Relaxed structures: P4/ncc Sr3SiO5(101) on Fm-3m LiI(100)

2 cells of Sr3SiO5(101) on 10 of LiI(100), with [010] along [01-2]; the film is strained by +4.2% and −3.3% in the plane and +0.1% along its normal. The learned potential PET-MAD placed the film on the substrate, for up to three pairs of terminations. DFT then relaxed up to 6 Å on each side of the interface, with the rest of the substrate held and the rest of the film rigid, and the same atoms of each slab alone.

The interface (70 I, 70 Li, 140 O, 28 Si and 84 Sr atoms), relaxed in r2SCAN+rVV10:
392
Lattice="4.2215 12.6645 0 -12.6645 4.2215 0 0 0 53.76" pbc="T T F"
I -2.106 2.107 6.806
I -10.549 6.328 6.806
I -6.327 6.328 6.806
I -2.106 6.328 6.806
I -10.549 10.55 6.806
I -6.327 10.55 6.806
I -2.106 10.55 6.806
I 2.116 10.55 6.806
I -6.327 14.771 6.806
I -2.106 14.771 6.806
Li -12.659 4.223 7.072
Li -8.438 4.223 7.072
Li -4.216 4.223 7.072
Li 0.005 4.223 7.072
Li -8.438 8.444 7.072
Li -4.216 8.444 7.072
Li 0.005 8.444 7.072
Li -8.438 12.666 7.072
Li -4.216 12.666 7.072
Li 0.005 12.666 7.072
Li -6.319 2.118 9.735
Li -2.097 2.118 9.735
Li -10.54 6.339 9.735
Li -6.319 6.339 9.735
Li -2.097 6.339 9.735
Li -10.54 10.561 9.735
Li -6.319 10.561 9.735
Li -2.097 10.561 9.735
Li 2.124 10.561 9.735
Li -6.319 14.782 9.735
I -12.661 4.219 9.866
I -8.44 4.219 9.866
I -4.218 4.219 9.866
I 0.003 4.219 9.866
I -8.44 8.441 9.866
I -4.218 8.441 9.866
I 0.003 8.441 9.866
I -8.44 12.662 9.866
I -4.218 12.662 9.866
I 0.003 12.662 9.866
Li 0 0 12.785
I -6.332 2.111 12.785
I -2.111 2.111 12.785
Li -8.443 4.221 12.785
Li -4.221 4.221 12.785
Li 0 4.221 12.785
I -10.554 6.332 12.785
I -6.332 6.332 12.785
I -2.111 6.332 12.785
I 2.111 6.332 12.785
Li -8.443 8.443 12.785
Li -4.222 8.443 12.785
Li 0 8.443 12.785
I -6.332 10.554 12.785
I -2.111 10.554 12.785
I 2.111 10.554 12.785
Li -8.443 12.665 12.785
Li -4.221 12.665 12.785
Li 0 12.665 12.785
I -6.332 14.775 12.785
I 0 0 15.77
Li -6.332 2.111 15.77
Li -2.111 2.111 15.77
I -8.443 4.221 15.77
I -4.221 4.221 15.77
I 0 4.221 15.77
Li -10.554 6.332 15.77
Li -6.332 6.332 15.77
Li -2.111 6.332 15.77
Li 2.111 6.332 15.77
I -8.443 8.443 15.77
I -4.222 8.443 15.77
I 0 8.443 15.77
Li -6.332 10.554 15.77
Li -2.111 10.554 15.77
Li 2.111 10.554 15.77
I -8.443 12.665 15.77
I -4.221 12.665 15.77
I 0 12.665 15.77
Li -6.332 14.775 15.77
Li 0 0 18.755
I -6.332 2.111 18.755
I -2.111 2.111 18.755
Li -8.443 4.221 18.755
Li -4.221 4.221 18.755
Li 0 4.221 18.755
I -10.554 6.332 18.755
I -6.332 6.332 18.755
I -2.111 6.332 18.755
I 2.111 6.332 18.755
Li -8.443 8.443 18.755
Li -4.222 8.443 18.755
Li 0 8.443 18.755
I -6.332 10.554 18.755
I -2.111 10.554 18.755
I 2.111 10.554 18.755
Li -8.443 12.665 18.755
Li -4.221 12.665 18.755
Li 0 12.665 18.755
I -6.332 14.775 18.755
Li 2.026 6.339 21.514
Li -6.378 10.705 21.486
I 0.026 8.459 21.605
Li -2.096 10.591 21.566
Li 1.944 10.613 21.645
Li -6.24 14.898 21.611
Li -6.273 2.187 21.678
I 0.157 4.129 21.724
I -8.366 4.182 21.667
I -4.184 4.213 21.695
Li -2.12 6.349 21.665
I -4.211 8.63 21.661
I -8.504 12.658 21.72
Li -6.261 6.212 21.833
I -8.451 8.529 21.768
I 4.17 12.547 21.815
Li -10.561 6.073 21.897
Li -2.196 2.052 21.966
I -0.134 12.626 21.959
I -4.351 12.693 22.055
Li -5.137 9.187 24.187
Li -0.388 4.208 24.383
I -1.91 6.489 24.405
Li -8.541 13.002 24.376
Li -8.592 7.981 24.505
I -6.017 6.769 24.646
I -2.093 2.182 24.829
I -10.153 5.688 24.847
I 1.683 9.77 25.111
I -7.396 10.613 25.283
I -6.271 2.889 25.661
I -3.18 10.188 25.696
I -6.98 14.792 25.661
Li -0.582 11.278 25.787
Li 3.094 12.45 25.811
Li -3.328 4.602 25.859
Li 0.23 7.303 25.873
Li -7.672 5.191 25.955
I -10.885 9.188 25.996
Li -5.16 12.281 26.013
O -2.93 5.159 27.495
O -0.34 6.92 27.541
O -0.481 11.685 27.468
O 2.853 12.611 27.582
O -7.763 5.579 27.722
O -5.611 11.985 27.743
Sr -2.815 7.475 27.992
Sr -0.711 13.897 28.117
Sr -10.187 6.578 28.199
Sr -8.075 12.859 28.206
O -5.505 7.122 28.397
O 1.986 8.234 28.443
O 0.007 2.05 28.497
Sr -0.928 4.527 28.522
O -3.362 13.392 28.52
Si -1.416 1.223 28.609
O -2.704 2.212 28.686
Si -7.051 6.675 28.701
Si 0.433 7.716 28.716
Sr -5.91 9.692 28.728
Sr 1.361 10.835 28.657
Sr -8.049 3.293 28.78
O -8.045 7.987 28.795
Si -4.914 12.982 28.822
Sr -4.62 4.659 28.94
Sr -2.206 10.886 28.912
O -5.899 14.299 28.964
Sr -7.647 16.115 28.998
O -0.554 8.951 29.141
Sr -9.765 9.83 29.101
O -5.924 2.862 29.836
O -3.803 9.221 29.76
O -9.876 4.845 29.946
O 0.684 6.66 29.954
O -7.758 11.199 29.954
O -8.741 14.307 30.037
O -1.304 0.464 30.071
O -10.742 7.986 30.149
O -6.91 5.95 30.176
O -2.457 6.376 30.308
O -4.853 12.239 30.27
O -0.302 12.651 30.31
Sr 0.336 2.066 31.109
O -1.339 4.023 31.115
Sr -4.883 7.331 31.081
Sr 2.389 8.384 31.121
Sr -2.751 13.618 31.124
O 0.881 10.375 31.227
O -6.717 9.132 31.335
Sr -3.328 2.002 31.362
Si -9.758 4.139 31.432
Si -7.65 10.484 31.437
O -4.573 15.469 31.364
O -3.945 4.665 31.526
Si -2.405 5.227 31.471
Sr -8.671 7.33 31.489
Sr -1.319 8.357 31.479
O -1.794 10.964 31.548
Si -0.253 11.532 31.495
Sr -6.571 13.673 31.498
O -11.321 3.797 31.8
O -9.227 10.178 31.79
Sr -6.42 4.313 31.909
Sr 0.912 5.342 31.909
Sr -4.289 10.639 31.9
Sr 3.065 11.693 31.924
O -9.037 5.044 32.586
O -6.921 11.36 32.602
O 0.716 7.663 32.834
O -1.385 1.35 32.856
O -5.679 2.02 32.941
O -1.891 5.815 32.924
O -3.568 8.352 32.941
O 0.22 12.147 32.924
O -6.164 6.475 33.099
O -4.053 12.807 33.099
O -11.29 7.048 33.231
O -9.179 13.38 33.231
Sr -1.186 3.508 34.005
O -8.943 8.149 34.036
Sr -6.488 8.795 34.011
Sr 0.924 9.841 34.005
O -6.832 14.481 34.036
Sr -4.377 15.127 34.011
O -3.724 3.275 34.32
O -1.614 9.607 34.32
Si -5.233 2.634 34.389
Sr -11.595 4.752 34.383
Sr -4.136 5.83 34.396
Si -10.527 7.902 34.397
Si -3.122 8.967 34.389
Sr -9.484 11.084 34.383
Sr -2.025 12.163 34.396
Si -8.416 14.234 34.397
O 1.26 5.068 34.476
O 3.371 11.4 34.476
O -6.407 3.727 34.747
O -4.296 10.059 34.747
Sr -7.945 5.761 34.765
Sr -0.577 6.817 34.765
Sr -5.834 12.093 34.765
Sr 1.534 13.15 34.765
O -2.985 7.823 35.553
O -0.874 14.155 35.553
O -9.575 4.1 35.674
O -7.464 10.432 35.674
O -0.756 1.919 35.841
O -10.496 7.142 35.843
O 1.355 8.251 35.841
O -8.386 13.475 35.843
O -1.676 4.962 36.008
O 0.435 11.294 36.008
O -6.157 7.57 36.132
O -4.046 13.902 36.132
Sr -3.307 3.301 36.917
O -4.849 5.33 36.935
Sr -8.564 8.576 36.917
Sr -1.197 9.633 36.917
O -2.738 11.662 36.935
Sr -6.453 14.908 36.917
O -10.398 10.327 37.207
O -8.288 16.66 37.207
Si -0.725 1.16 37.287
Sr -7.118 3.229 37.287
Sr 0.346 4.309 37.302
Si -6.019 6.426 37.294
Si 1.385 7.492 37.287
Sr -5.007 9.562 37.287
Sr 2.457 10.642 37.302
Si -3.908 12.758 37.294
O -7.528 5.789 37.366
O -5.418 12.121 37.366
O -2.309 0.911 37.647
O -0.199 7.243 37.647
Sr -10.068 5.552 37.679
Sr -2.656 6.597 37.674
Sr -7.958 11.884 37.679
Sr -0.545 12.929 37.674
O 0.037 2.013 38.454
O 2.148 8.345 38.454
O -5.09 2.586 38.585
O -2.979 8.918 38.585
O -5.57 7.041 38.741
O -3.459 13.373 38.741
O -9.358 3.246 38.759
O -7.247 9.578 38.759
O -9.843 7.701 38.916
O -7.732 14.033 38.916
O -2.304 4.053 39.048
O -0.194 10.385 39.048
Sr -4.865 4.735 39.822
Sr -10.167 10.022 39.828
Sr -2.755 11.067 39.822
Sr -8.056 16.354 39.828
O 0.043 5.154 39.853
O 2.153 11.486 39.853
O -7.403 4.501 40.137
O -5.293 10.833 40.137
Sr -2.61 1.756 40.2
Si -8.912 3.861 40.206
Si -1.541 4.906 40.214
Sr -7.815 7.057 40.214
Sr -0.499 8.089 40.2
Si -6.801 10.193 40.206
Si 0.569 11.239 40.214
Sr -5.705 13.389 40.214
O -2.419 6.294 40.293
O -0.308 12.626 40.293
O -10.086 4.953 40.564
Sr -11.624 6.987 40.582
Sr -4.256 8.044 40.582
O -7.975 11.285 40.564
Sr -9.513 13.319 40.582
Sr -2.146 14.376 40.582
O -6.664 9.049 41.37
O -4.553 15.381 41.37
O -0.59 1.105 41.491
O 1.521 7.437 41.491
O -4.435 3.145 41.658
O -1.511 4.147 41.66
O -2.324 9.478 41.658
O 0.6 10.479 41.66
O -5.355 6.188 41.825
O -3.244 12.52 41.825
O -9.836 8.796 41.949
O -7.725 15.129 41.949
Sr -6.925 4.475 42.688
Sr 0.401 5.605 42.724
O -8.61 6.483 42.719
Sr -4.815 10.808 42.688
Sr 2.512 11.937 42.724
O -6.5 12.816 42.719
Si -4.342 2.421 43.137
Sr -10.79 4.517 43.07
O -1.35 7.361 43.111
Si -9.691 7.647 43.106
Si -2.232 8.753 43.137
Sr -8.68 10.849 43.07
O 0.76 13.693 43.111
Si -7.58 13.98 43.106
Sr -3.446 5.641 43.275
O -11.238 7.105 43.262
Sr -1.335 11.973 43.275
O -9.127 13.437 43.262
Sr -1.128 2.588 43.495
Sr -6.317 7.826 43.489
Sr 0.983 8.92 43.495
Sr -4.206 14.158 43.489
O -5.908 2.1 43.557
O -3.797 8.433 43.557
O -3.546 3.355 44.208
O -1.435 9.688 44.208
O -0.298 0.307 44.432
O -8.768 3.776 44.423
O 1.813 6.639 44.432
O -6.657 10.108 44.423
O -5.98 5.628 44.5
O -3.869 11.961 44.5
O -9.171 8.16 44.584
O -7.061 14.492 44.584
O -0.823 4.732 44.89
O 1.288 11.065 44.89
Sr -8.399 5.809 45.497
Sr -6.289 12.141 45.497
Sr -0.801 6.999 45.743
Sr 1.31 13.331 45.743
Sr 1.165 3.787 45.785
Sr 3.276 10.119 45.785
Si 0.225 0.734 45.948
O -10.844 5.414 45.896
Si 2.336 7.066 45.948
O -8.734 11.746 45.896
Si -5.576 5.986 46.062
O -3.953 6.065 46.129
Si -3.466 12.318 46.062
O -1.842 12.397 46.129
Sr -6.106 2.529 46.217
O -6.267 7.507 46.236
Sr -3.995 8.861 46.217
O -4.156 13.839 46.236
O -0.717 2.037 46.274
O 1.394 8.369 46.274
Sr -7.949 9.325 46.289
Sr -5.838 15.658 46.289
Sr -2.676 3.965 46.521
Sr -0.566 10.297 46.521
O -6.437 4.905 46.914
O -10.438 9.948 46.865
O -4.326 11.238 46.914
O -8.327 16.28 46.865
O -4.009 2.197 46.98
O -1.898 8.53 46.98

The strained slab of P4/ncc Sr3SiO5(101) alone (140 O, 28 Si and 84 Sr atoms), relaxed in r2SCAN+rVV10:
252
Lattice="4.2215 12.6645 0 -12.6645 4.2215 0 0 0 33.6" pbc="T T F"
O -2.798 5.302 7.119
O -0.687 11.634 7.119
O -7.802 5.538 7.241
O 0.742 6.012 7.234
O -5.692 11.87 7.241
O 2.852 12.344 7.234
Sr -2.798 7.511 7.593
Sr -0.687 13.843 7.593
Sr -10.155 6.524 7.803
O -5.537 7.127 7.834
Sr -8.044 12.856 7.803
O -3.427 13.46 7.835
O 0.072 1.836 7.906
Sr -0.935 4.289 7.895
O 2.182 8.169 7.906
Sr 1.176 10.621 7.895
O -2.643 2.12 7.984
O -0.532 8.452 7.984
Si -1.408 1.064 8.077
Si 0.703 7.397 8.077
Si -7.075 6.66 8.164
O -8.071 7.992 8.219
Si -4.964 12.992 8.164
O -5.96 14.325 8.219
Sr -8.101 3.336 8.306
Sr -5.99 9.669 8.306
Sr -4.593 4.727 8.352
Sr -2.482 11.059 8.352
Sr -9.8 9.777 8.607
Sr -7.69 16.109 8.607
O -5.947 2.907 9.222
O -3.837 9.239 9.222
O -9.884 4.849 9.484
O -7.773 11.181 9.484
O -1.331 0.561 9.651
O -6.919 6.012 9.68
O 0.78 6.894 9.651
O -10.735 7.931 9.675
O -4.808 12.344 9.68
O -8.624 14.263 9.675
O -2.471 6.492 9.885
O -0.36 12.825 9.885
Sr 0.317 2.078 10.631
O -1.346 4.062 10.559
Sr -4.869 7.336 10.606
Sr 2.427 8.41 10.631
O 0.764 10.395 10.559
Sr -2.758 13.669 10.606
O -6.731 9.12 10.841
O -4.62 15.453 10.841
Sr -3.291 2.041 10.865
Sr -1.18 8.373 10.865
Si -9.775 4.14 10.965
O -3.942 4.686 10.979
Si -2.403 5.269 10.957
Sr -8.663 7.324 11.034
Si -7.664 10.472 10.965
O -1.831 11.019 10.979
Si -0.292 11.601 10.957
Sr -6.552 13.656 11.034
O -11.339 3.831 11.339
O -9.228 10.163 11.339
Sr -6.395 4.337 11.383
Sr 0.902 5.366 11.427
Sr -4.284 10.669 11.383
Sr 3.013 11.698 11.427
O -9.012 5.018 12.106
O -6.901 11.35 12.106
O -1.391 1.359 12.38
O -5.683 2.015 12.446
O -1.895 5.81 12.428
O 0.719 7.691 12.38
O -3.572 8.347 12.446
O 0.216 12.143 12.428
O -6.168 6.47 12.604
O -4.057 12.802 12.604
O -11.294 7.043 12.736
O -9.183 13.375 12.736
Sr -1.19 3.504 13.51
O -8.946 8.145 13.541
Sr -6.492 8.791 13.515
Sr 0.92 9.836 13.51
O -6.836 14.477 13.541
Sr -4.381 15.123 13.515
O -3.728 3.27 13.824
O -1.617 9.602 13.824
Si -5.237 2.63 13.894
Sr -11.599 4.747 13.888
Sr -4.14 5.826 13.901
Si -10.53 7.897 13.902
Si -3.126 8.962 13.894
Sr -9.488 11.079 13.888
Sr -2.029 12.158 13.901
Si -8.42 14.229 13.902
O 1.256 5.063 13.981
O 3.367 11.395 13.981
O -6.41 3.722 14.251
Sr -7.949 5.756 14.27
Sr -0.581 6.813 14.27
O -4.3 10.055 14.251
Sr -5.838 12.088 14.27
Sr 1.53 13.145 14.27
O -2.989 7.818 15.057
O -0.878 14.15 15.057
O -9.579 4.096 15.178
O -7.468 10.428 15.178
O -0.759 1.915 15.346
O -10.5 7.138 15.347
O 1.351 8.247 15.346
O -8.389 13.47 15.347
O -1.679 4.957 15.513
O 0.431 11.29 15.513
O -6.161 7.566 15.637
O -4.05 13.898 15.637
Sr -3.311 3.297 16.422
O -4.852 5.325 16.439
Sr -8.568 8.571 16.422
Sr -1.2 9.629 16.422
O -2.742 11.658 16.439
Sr -6.457 14.903 16.422
O -10.402 10.323 16.711
O -8.292 16.655 16.711
Si -0.729 1.155 16.791
Sr -7.122 3.225 16.791
Sr 0.342 4.305 16.807
Si -6.023 6.421 16.799
Si 1.382 7.488 16.791
Sr -5.011 9.557 16.791
Sr 2.453 10.637 16.807
Si -3.912 12.753 16.799
O -7.532 5.784 16.871
O -5.421 12.116 16.871
O -2.313 0.906 17.151
Sr -10.072 5.548 17.184
Sr -2.66 6.593 17.178
O -0.202 7.239 17.151
Sr -7.961 11.88 17.184
Sr -0.549 12.925 17.178
O 0.033 2.009 17.959
O 2.144 8.341 17.959
O -5.093 2.582 18.09
O -2.983 8.914 18.09
O -5.574 7.037 18.245
O -3.463 13.369 18.245
O -9.362 3.241 18.263
O -7.251 9.574 18.263
O -9.847 7.696 18.421
O -7.736 14.029 18.421
O -2.308 4.048 18.553
O -0.197 10.38 18.553
Sr -4.869 4.73 19.327
Sr -10.171 10.017 19.332
Sr -2.759 11.063 19.327
Sr -8.06 16.349 19.332
O 0.039 5.15 19.358
O 2.15 11.482 19.358
O -7.407 4.497 19.641
O -5.296 10.829 19.641
Sr -2.613 1.752 19.705
Si -8.916 3.856 19.711
Si -1.545 4.902 19.719
Sr -7.819 7.052 19.718
Sr -0.503 8.084 19.705
Si -6.805 10.188 19.711
Si 0.566 11.234 19.719
Sr -5.708 13.384 19.718
O -2.423 6.29 19.798
O -0.312 12.622 19.798
O -10.09 4.949 20.068
Sr -11.628 6.982 20.087
Sr -4.26 8.039 20.087
O -7.979 11.281 20.068
Sr -9.517 13.315 20.087
Sr -2.149 14.371 20.087
O -6.668 9.045 20.874
O -4.557 15.377 20.874
O -0.593 1.101 20.996
O 1.517 7.433 20.996
O -4.439 3.141 21.163
O -1.515 4.143 21.164
O -2.328 9.473 21.163
O 0.596 10.475 21.164
O -5.358 6.184 21.33
O -3.248 12.516 21.33
O -9.84 8.792 21.454
O -7.729 15.124 21.454
Sr -6.929 4.471 22.192
Sr 0.397 5.6 22.229
O -8.614 6.479 22.224
Sr -4.818 10.803 22.192
Sr 2.508 11.933 22.229
O -6.503 12.811 22.224
Si -4.346 2.417 22.642
Sr -10.794 4.513 22.575
O -1.354 7.356 22.615
Si -9.695 7.643 22.611
Si -2.235 8.749 22.642
Sr -8.684 10.845 22.575
O 0.756 13.689 22.615
Si -7.584 13.975 22.611
Sr -3.45 5.636 22.779
O -11.241 7.1 22.766
Sr -1.339 11.969 22.779
O -9.131 13.432 22.766
Sr -1.131 2.583 23
Sr -6.321 7.821 22.994
Sr 0.979 8.916 23
Sr -4.21 14.153 22.994
O -5.911 2.096 23.062
O -3.801 8.428 23.062
O -3.55 3.351 23.712
O -1.439 9.683 23.712
O -0.302 0.302 23.936
O -8.771 3.771 23.928
O 1.809 6.634 23.936
O -6.661 10.104 23.928
O -5.984 5.624 24.004
O -3.873 11.956 24.004
O -9.175 8.156 24.088
O -7.064 14.488 24.088
O -0.827 4.728 24.395
O 1.284 11.06 24.395
Sr -8.403 5.804 25.002
Sr -6.292 12.136 25.002
Sr -0.804 6.995 25.248
Sr 1.306 13.327 25.248
Sr 1.162 3.782 25.289
Sr 3.272 10.114 25.289
O -10.848 5.409 25.401
O -8.737 11.742 25.401
Si 0.221 0.729 25.452
Si 2.332 7.061 25.452
Si -5.58 5.981 25.567
O -3.956 6.061 25.633
Si -3.469 12.314 25.567
O -1.846 12.393 25.633
Sr -6.109 2.525 25.722
O -6.271 7.502 25.741
Sr -3.998 8.857 25.722
O -4.16 13.834 25.741
O -0.721 2.032 25.779
O 1.39 8.364 25.779
Sr -7.953 9.321 25.793
Sr -5.842 15.653 25.793
Sr -2.68 3.961 26.026
Sr -0.57 10.293 26.026
O -6.441 4.901 26.419
O -10.442 9.944 26.369
O -4.33 11.233 26.419
O -8.331 16.276 26.369
O -4.013 2.193 26.484
O -1.902 8.525 26.484
